Relaxed structures: Cmce LaOS(110) on R-3m KTbS2(0001)

2 cells of LaOS(110) on 6 of KTbS2(0001), with [1-10] along [1-100]; the film is strained by +2.3% and −3.3% in the plane and +0.6% along its normal. The learned potential PET-MAD placed the film on the substrate, for up to three pairs of terminations. DFT then relaxed up to 6 Å on each side of the interface, with the rest of the substrate held and the rest of the film rigid, and the same atoms of each slab alone.

The interface (18 K, 28 La, 28 O, 64 S and 18 Tb atoms), relaxed in r2SCAN+rVV10:
156
Lattice="-6.0574 -3.4972 0 6.0574 -10.4917 0 0 0 53.76" pbc="T T F"
K 1.992 -10.509 6.719
K -0.027 -7.011 6.719
K -2.046 -3.514 6.719
S 0.006 -11.652 8.591
S -2.013 -8.155 8.591
S 2.008 -8.165 8.553
S -4.032 -4.658 8.591
S -0.011 -4.668 8.553
S -2.03 -1.171 8.553
Tb 4.054 -9.319 10.025
Tb 2.035 -5.822 10.025
Tb 0.015 -2.325 10.025
Tb -0.022 -9.338 10.074
Tb -2.041 -5.841 10.074
Tb -4.061 -2.344 10.074
S 2.035 -10.481 11.534
S 6.04 -10.5 11.536
S 0.015 -6.984 11.534
S 4.021 -7.003 11.536
S -2.004 -3.486 11.534
S 2.002 -3.506 11.536
K 0 -11.657 13.664
K -2.019 -8.16 13.664
K 2.019 -8.16 13.664
K -4.038 -4.663 13.664
K 0 -4.663 13.664
K -2.019 -1.166 13.664
S 0 -9.326 15.813
S 4.038 -9.326 15.813
S -2.019 -5.829 15.813
S 2.019 -5.829 15.813
S -4.038 -2.332 15.813
S 0 -2.332 15.813
Tb 2.019 -10.492 17.302
Tb 0 -6.995 17.302
Tb 4.038 -6.994 17.302
Tb -2.019 -3.497 17.302
Tb 2.019 -3.497 17.302
Tb 0 0 17.302
S 0 -11.657 18.791
S -2.019 -8.16 18.791
S 2.019 -8.16 18.791
S -4.038 -4.663 18.791
S 0 -4.663 18.791
S -2.019 -1.166 18.791
K 0 -9.326 20.94
K 4.038 -9.326 20.94
K -2.019 -5.829 20.94
K 2.019 -5.829 20.94
K -4.038 -2.332 20.94
K 0 -2.332 20.94
S 2.045 -10.45 23.049
S -0.007 -0.03 23.046
S -0.032 -6.972 23.113
S 4 -6.955 23.066
S -2.002 -3.517 23.087
S 2.009 -3.508 23.104
Tb -0.023 -11.645 24.461
Tb 2.001 -8.112 24.543
Tb -1.994 -1.179 24.523
Tb -4.035 -4.704 24.59
Tb -0.016 -4.664 24.637
Tb -2.041 -8.123 24.663
S 1.982 -12.81 25.822
S -0.006 -9.384 25.966
S 4.032 -9.296 26.1
S 2.01 -5.76 26.093
S -2.046 -5.798 26.19
S 0.022 -2.345 26.155
K 1.92 -10.691 27.742
K -2.303 -3.168 28
K 0.644 -7.39 28.105
La 1.336 -3.611 28.866
La 4.398 -8.786 29.09
S -1.94 -7.91 29.284
S 1.124 -13.137 29.363
O 3.795 -10.786 29.857
O 2.363 -8.358 29.92
O 0.818 -5.544 29.87
O -0.592 -3.135 29.931
S -1.223 -9.504 30.44
S -4.238 -4.331 30.397
La -1.277 -5.182 30.879
La 1.725 -10.388 30.972
La -1.003 -1.489 31.545
La 2.027 -6.675 31.596
S -3.442 -7.057 31.842
S -0.392 -12.328 31.897
O 2.919 -11.442 32.617
O -0.109 -6.196 32.605
O -1.675 -3.578 32.644
O 1.362 -8.798 32.675
S 4.521 -7.847 33.366
S 1.496 -2.609 33.354
La -0.799 -8.299 33.55
La -3.817 -3.071 33.546
La 2.525 -9.864 34.461
La -0.504 -4.618 34.461
S 5.554 -10.749 34.697
S 2.526 -5.503 34.697
O 1.895 -11.997 35.328
O -1.134 -6.751 35.328
O 0.337 -9.388 35.393
O -2.692 -4.142 35.393
S 2.733 -7.128 36.017
S -0.295 -1.883 36.017
La -0.293 -11.516 36.257
La -3.322 -6.27 36.257
La -0.007 -7.835 37.182
La -3.036 -2.59 37.182
S 3.73 -10.041 37.397
S 0.702 -4.796 37.397
O 0.867 -12.578 38.05
O -0.673 -9.983 38.108
O -2.162 -7.332 38.05
O -3.702 -4.737 38.108
S 2.522 -9.013 38.756
S -0.507 -3.768 38.756
La 3.23 -5.976 38.975
La 0.202 -0.73 38.975
La 0.489 -11.039 39.898
La -2.54 -5.793 39.898
S 3.519 -11.924 40.134
S 0.49 -6.678 40.134
O -0.141 -13.172 40.766
O -1.699 -10.563 40.831
O -3.169 -7.926 40.766
O -4.728 -5.318 40.831
S 0.698 -8.304 41.455
S -2.331 -3.058 41.455
La 3.728 -9.194 41.694
La 0.7 -3.948 41.694
La -2.053 -9.016 42.608
La -5.081 -3.771 42.608
S 1.725 -11.247 42.819
S -1.304 -6.001 42.819
O 4.897 -10.241 43.468
O 3.353 -7.647 43.536
O 1.869 -4.995 43.468
O 0.324 -2.401 43.536
S 0.467 -10.229 44.16
S -2.562 -4.983 44.16
La 1.202 -7.135 44.481
La -1.827 -1.889 44.481
La 4.486 -8.693 45.295
La 1.457 -3.447 45.295
S -1.6 -8.005 45.645
S -4.629 -2.76 45.645
O 3.746 -10.764 46.064
O 2.307 -8.403 46.139
O 0.717 -5.519 46.064
O -0.722 -3.157 46.139
La 1.742 -10.355 46.794
La -1.286 -5.109 46.794
S -1.132 -9.478 47.083
S -4.161 -4.232 47.083

The strained slab of Cmce LaOS(110) alone (28 La, 28 O and 28 S atoms), relaxed in r2SCAN+rVV10:
84
Lattice="-6.0574 -3.4972 0 6.0574 -10.4917 0 0 0 32" pbc="T T F"
S 1.337 -13.023 6.963
S -1.692 -7.777 6.963
La 4.504 -8.707 7.232
La 1.476 -3.462 7.232
O 3.934 -10.657 7.915
O 0.906 -5.411 7.915
O 2.501 -8.291 7.984
O -0.527 -3.045 7.984
S -1.233 -9.28 8.373
S -4.262 -4.035 8.373
La 1.762 -10.35 8.778
La -1.267 -5.104 8.778
La 2.018 -6.668 9.574
La -1.01 -1.422 9.574
S -0.289 -12.326 9.901
S -3.317 -7.08 9.901
O 2.897 -11.398 10.534
O -0.131 -6.152 10.534
O 1.351 -8.81 10.601
O -1.677 -3.565 10.601
S -1.528 -11.3 11.238
S -4.557 -6.054 11.238
La -0.787 -8.277 11.46
La -3.816 -3.032 11.46
La 2.515 -9.854 12.381
La -0.514 -4.608 12.381
S 5.544 -10.739 12.617
S 2.516 -5.493 12.617
O 1.885 -11.986 13.249
O -1.143 -6.741 13.249
O 0.327 -9.378 13.314
O -2.702 -4.132 13.314
S 2.723 -7.118 13.938
S -0.305 -1.872 13.938
La -0.303 -11.506 14.177
La -3.332 -6.26 14.177
La -0.017 -7.825 15.102
La -3.046 -2.58 15.102
S 3.72 -10.031 15.317
S 0.692 -4.785 15.317
O 0.857 -12.568 15.971
O -0.683 -9.973 16.029
O -2.171 -7.322 15.971
O -3.712 -4.727 16.029
S 2.512 -9.003 16.677
S -0.517 -3.757 16.677
La 3.22 -5.966 16.895
La 0.192 -0.72 16.895
La 0.479 -11.029 17.819
La -2.55 -5.783 17.819
S 3.509 -11.914 18.055
S 0.48 -6.668 18.055
O -0.15 -13.162 18.686
O -3.179 -7.916 18.686
O -1.709 -10.553 18.751
O -4.738 -5.308 18.751
S 0.688 -8.293 19.375
S -2.341 -3.048 19.375
La 3.719 -9.184 19.615
La 0.69 -3.938 19.615
La -2.062 -9.006 20.529
La -5.091 -3.76 20.529
S 1.715 -11.237 20.739
S -1.314 -5.991 20.739
O 4.887 -10.231 21.389
O 1.859 -4.985 21.389
O 3.343 -7.637 21.457
O 0.314 -2.391 21.457
S 0.457 -10.219 22.081
S -2.571 -4.973 22.081
La 1.192 -7.125 22.402
La -1.837 -1.879 22.402
La 4.476 -8.683 23.215
La 1.447 -3.437 23.215
S -1.61 -7.995 23.566
S -4.639 -2.749 23.566
O 3.736 -10.754 23.985
O 0.708 -5.509 23.985
O 2.297 -8.393 24.059
O -0.732 -3.147 24.059
La 1.733 -10.345 24.714
La -1.296 -5.099 24.714
S -1.142 -9.468 25.003
S -4.171 -4.222 25.003
